Relaxed structures from a DFT study of the reaction Cl* + H* → HCl(g) (recombinative desorption) at the two atoms of one dimer (Ge-Cl and Ge-H) on otherwise clean Si(001)-2×1

They can include metastable forms and reference structures, such as a clean host or a free molecule. Learned potentials proposed many of the starting structures, and made any amorphous part.

A slab (ClGe2H33Si110), relaxed in r2SCAN+rVV10 with the first 64 atoms held:
146
Lattice="15.3748 0 0 0 15.3748 0 0 0 22.5" pbc="T T F"
H 1.922 0.789 6
H 5.766 0.789 6
H 9.609 0.789 6
H 13.453 0.789 6
H 1.922 3.055 6
H 5.766 3.055 6
H 9.609 3.055 6
H 13.453 3.055 6
H 1.922 4.633 6
H 5.766 4.633 6
H 9.609 4.633 6
H 13.453 4.633 6
H 1.922 6.899 6
H 5.766 6.899 6
H 9.609 6.899 6
H 13.453 6.899 6
H 1.922 8.476 6
H 5.766 8.476 6
H 9.609 8.476 6
H 13.453 8.476 6
H 1.922 10.742 6
H 5.766 10.742 6
H 9.609 10.742 6
H 13.453 10.742 6
H 1.922 12.32 6
H 5.766 12.32 6
H 9.609 12.32 6
H 13.453 12.32 6
H 1.922 14.586 6
H 5.766 14.586 6
H 9.609 14.586 6
H 13.453 14.586 6
Si 1.922 1.922 6.968
Si 5.766 1.922 6.968
Si 9.609 1.922 6.968
Si 13.453 1.922 6.968
Si 1.922 5.766 6.968
Si 5.766 5.766 6.968
Si 9.609 5.766 6.968
Si 13.453 5.766 6.968
Si 1.922 9.609 6.968
Si 5.766 9.609 6.968
Si 9.609 9.609 6.968
Si 13.453 9.609 6.968
Si 1.922 13.453 6.968
Si 5.766 13.453 6.968
Si 9.609 13.453 6.968
Si 13.453 13.453 6.968
Si 0 1.922 8.327
Si 3.844 1.922 8.327
Si 7.687 1.922 8.327
Si 11.531 1.922 8.327
Si 0 5.766 8.327
Si 3.844 5.766 8.327
Si 7.687 5.766 8.327
Si 11.531 5.766 8.327
Si 0 9.609 8.327
Si 3.844 9.609 8.327
Si 7.687 9.609 8.327
Si 11.531 9.609 8.327
Si 0 13.453 8.327
Si 3.844 13.453 8.327
Si 7.687 13.453 8.327
Si 11.531 13.453 8.327
Si 3.909 0 9.682
Si 7.674 0 9.686
Si 11.597 0 9.682
Si 15.359 0 9.687
Si 3.86 3.842 9.682
Si 7.63 3.845 9.688
Si 11.546 3.842 9.686
Si 15.315 3.841 9.678
Si 3.908 7.687 9.683
Si 7.661 7.687 9.681
Si 11.587 7.687 9.682
Si 15.358 7.687 9.686
Si 3.86 11.533 9.682
Si 7.63 11.53 9.688
Si 11.546 11.533 9.686
Si 15.315 11.534 9.678
Si 1.955 0 10.94
Si 9.645 0 10.941
Si 1.892 3.843 10.938
Si 1.953 7.688 10.942
Si 9.627 7.687 10.935
Si 1.892 11.531 10.938
Si 9.585 3.847 10.958
Si 9.585 11.527 10.958
Si 5.794 0 11.141
Si 13.481 0 11.145
Si 5.735 3.841 11.138
Si 13.429 3.833 11.132
Si 5.79 7.687 11.147
Si 13.475 7.688 11.137
Si 5.735 11.534 11.138
Si 13.429 11.542 11.131
Si 1.92 1.923 12.267
Si 9.608 1.917 12.278
Si 1.922 5.764 12.267
Si 9.581 5.777 12.269
Si 1.922 9.611 12.268
Si 9.581 9.597 12.269
Si 1.919 13.452 12.265
Si 9.608 13.457 12.277
Si 5.762 1.92 12.549
Si 5.761 5.755 12.548
Si 13.469 5.754 12.531
Si 5.761 9.619 12.548
Si 13.469 9.621 12.531
Si 5.762 13.454 12.55
Si 13.451 1.921 12.556
Si 13.451 13.455 12.556
Si 3.734 1.816 13.803
Si 11.425 1.795 13.82
Si 0.107 2.029 13.806
Si 7.787 2.016 13.809
Si 0.109 5.653 13.802
Si 7.791 5.65 13.784
Si 11.434 5.779 13.758
Si 3.736 5.873 13.803
Si 3.736 9.502 13.804
Si 11.434 9.596 13.758
Si 0.108 9.722 13.803
Si 7.791 9.723 13.785
Si 0.107 13.346 13.805
Si 7.787 13.357 13.809
Si 3.733 13.56 13.801
Si 11.425 13.581 13.819
Si 0.994 0 14.537
Si 8.677 -0.001 14.549
Si 2.85 3.846 14.539
Si 10.49 3.795 14.536
Si 0.99 7.687 14.528
Si 2.851 11.53 14.539
Si 10.49 11.581 14.535
Ge 8.298 7.687 14.949
Ge 10.79 7.688 15.059
Si 3.217 0 15.262
Si 10.903 0 15.291
Si 0.624 3.842 15.269
Si 8.279 3.84 15.251
Si 3.21 7.688 15.263
Si 0.625 11.533 15.268
Si 8.281 11.533 15.252
H 11.352 7.688 16.483
Cl 7.497 7.685 16.982

A slab (ClGe2H33Si110), relaxed in r2SCAN+rVV10 with the first 64 atoms held:
146
Lattice="15.3748 0 0 0 15.3748 0 0 0 25" pbc="T T F"
H 1.922 0.789 6
H 5.766 0.789 6
H 9.609 0.789 6
H 13.453 0.789 6
H 1.922 3.055 6
H 5.766 3.055 6
H 9.609 3.055 6
H 13.453 3.055 6
H 1.922 4.633 6
H 5.766 4.633 6
H 9.609 4.633 6
H 13.453 4.633 6
H 1.922 6.899 6
H 5.766 6.899 6
H 9.609 6.899 6
H 13.453 6.899 6
H 1.922 8.476 6
H 5.766 8.476 6
H 9.609 8.476 6
H 13.453 8.476 6
H 1.922 10.742 6
H 5.766 10.742 6
H 9.609 10.742 6
H 13.453 10.742 6
H 1.922 12.32 6
H 5.766 12.32 6
H 9.609 12.32 6
H 13.453 12.32 6
H 1.922 14.586 6
H 5.766 14.586 6
H 9.609 14.586 6
H 13.453 14.586 6
Si 1.922 1.922 6.968
Si 5.766 1.922 6.968
Si 9.609 1.922 6.968
Si 13.453 1.922 6.968
Si 1.922 5.766 6.968
Si 5.766 5.766 6.968
Si 9.609 5.766 6.968
Si 13.453 5.766 6.968
Si 1.922 9.609 6.968
Si 5.766 9.609 6.968
Si 9.609 9.609 6.968
Si 13.453 9.609 6.968
Si 1.922 13.453 6.968
Si 5.766 13.453 6.968
Si 9.609 13.453 6.968
Si 13.453 13.453 6.968
Si 0 1.922 8.327
Si 3.844 1.922 8.327
Si 7.687 1.922 8.327
Si 11.531 1.922 8.327
Si 0 5.766 8.327
Si 3.844 5.766 8.327
Si 7.687 5.766 8.327
Si 11.531 5.766 8.327
Si 0 9.609 8.327
Si 3.844 9.609 8.327
Si 7.687 9.609 8.327
Si 11.531 9.609 8.327
Si 0 13.453 8.327
Si 3.844 13.453 8.327
Si 7.687 13.453 8.327
Si 11.531 13.453 8.327
Si 3.908 0 9.681
Si 7.674 0 9.687
Si 11.598 0 9.682
Si 15.359 0 9.687
Si 3.86 3.842 9.682
Si 7.63 3.845 9.688
Si 11.546 3.842 9.686
Si 15.315 3.841 9.678
Si 3.906 7.687 9.683
Si 7.661 7.687 9.681
Si 11.587 7.687 9.682
Si 15.358 7.687 9.686
Si 3.86 11.533 9.682
Si 7.63 11.53 9.688
Si 11.546 11.533 9.686
Si 15.315 11.534 9.678
Si 1.955 0 10.941
Si 9.646 0 10.941
Si 1.892 3.843 10.939
Si 1.952 7.688 10.943
Si 9.627 7.687 10.935
Si 1.892 11.532 10.939
Si 9.585 3.848 10.957
Si 9.585 11.526 10.957
Si 5.794 0 11.14
Si 13.482 0 11.145
Si 5.735 3.841 11.137
Si 13.43 3.833 11.131
Si 5.79 7.688 11.146
Si 13.475 7.688 11.138
Si 5.734 11.534 11.137
Si 13.429 11.542 11.131
Si 1.923 1.922 12.268
Si 9.611 1.918 12.278
Si 1.923 5.764 12.268
Si 9.581 5.777 12.269
Si 1.923 9.611 12.269
Si 9.581 9.597 12.269
Si 1.923 13.452 12.267
Si 9.611 13.456 12.276
Si 5.761 1.92 12.548
Si 5.76 5.756 12.547
Si 13.469 5.754 12.532
Si 5.76 9.619 12.546
Si 13.469 9.621 12.532
Si 5.761 13.455 12.548
Si 13.452 1.921 12.556
Si 13.452 13.454 12.557
Si 3.736 1.818 13.805
Si 11.427 1.797 13.82
Si 0.108 2.029 13.804
Si 7.787 2.016 13.806
Si 0.109 5.652 13.803
Si 7.79 5.652 13.783
Si 11.433 5.778 13.758
Si 3.737 5.872 13.805
Si 3.738 9.505 13.804
Si 11.433 9.597 13.759
Si 0.109 9.722 13.803
Si 7.79 9.722 13.784
Si 0.108 13.344 13.804
Si 7.787 13.359 13.804
Si 3.736 13.56 13.806
Si 11.426 13.578 13.819
Si 0.995 -0.001 14.536
Si 8.68 0 14.545
Si 2.853 3.846 14.543
Si 10.489 3.795 14.538
Si 0.989 7.687 14.528
Si 2.853 11.531 14.543
Si 10.488 11.581 14.539
Ge 8.298 7.687 14.949
Ge 10.791 7.688 15.058
Si 8.276 3.84 15.246
Si 8.275 11.535 15.246
Si 3.217 0.001 15.262
Si 10.904 0 15.288
Si 0.626 3.841 15.268
Si 3.209 7.689 15.258
Si 0.626 11.533 15.268
H 11.355 7.688 16.481
Cl 7.498 7.686 16.981
